Relaxed point defects in ScGa (Pm-3m)

Each is one defect in a periodic cell, named by the atoms that it adds and removes. Nearby atoms may have rearranged, and its site needn't be the most stable one. Unless it was free, the lattice is the bulk crystal's, which may come from another functional.

One Ga vacancy (Ga26Sc27), relaxed in r2SCAN:
53
Lattice="10.0175 0 0 0 10.0175 0 0 0 10.0175" pbc="T T T"
Sc 0.04 0.04 0.04
Sc 3.3 0.04 0.04
Sc 6.678 0.009 0.009
Sc 0.04 3.3 0.04
Sc 3.3 3.3 0.04
Sc 6.678 3.33 0.009
Sc 0.009 6.678 0.009
Sc 3.33 6.678 0.009
Sc 6.678 6.678 0.002
Ga 4.938 1.67 1.67
Ga 8.419 1.67 1.67
Ga 1.67 4.938 1.67
Ga 4.994 4.994 1.67
Ga 8.363 4.994 1.67
Ga 1.67 8.419 1.67
Ga 4.994 8.363 1.67
Ga 8.363 8.363 1.67
Sc 0.04 0.04 3.3
Sc 3.3 0.04 3.3
Sc 6.678 0.009 3.33
Sc 0.04 3.3 3.3
Sc 3.3 3.3 3.3
Sc 6.678 3.33 3.33
Sc 0.009 6.678 3.33
Sc 3.33 6.678 3.33
Sc 6.678 6.678 3.337
Ga 1.67 1.67 4.938
Ga 4.994 1.67 4.994
Ga 8.363 1.67 4.994
Ga 1.67 4.994 4.994
Ga 4.99 4.99 4.99
Ga 8.367 4.99 4.99
Ga 1.67 8.363 4.994
Ga 4.99 8.367 4.99
Ga 8.367 8.367 4.99
Sc 0.009 0.009 6.678
Sc 3.33 0.009 6.678
Sc 6.678 0.002 6.678
Sc 0.009 3.33 6.678
Sc 3.33 3.33 6.678
Sc 6.678 3.337 6.678
Sc 0.002 6.678 6.678
Sc 3.337 6.678 6.678
Sc 6.678 6.678 6.678
Ga 1.67 1.67 8.419
Ga 4.994 1.67 8.363
Ga 8.363 1.67 8.363
Ga 1.67 4.994 8.363
Ga 4.99 4.99 8.367
Ga 8.367 4.99 8.367
Ga 1.67 8.363 8.363
Ga 4.99 8.367 8.367
Ga 8.367 8.367 8.367
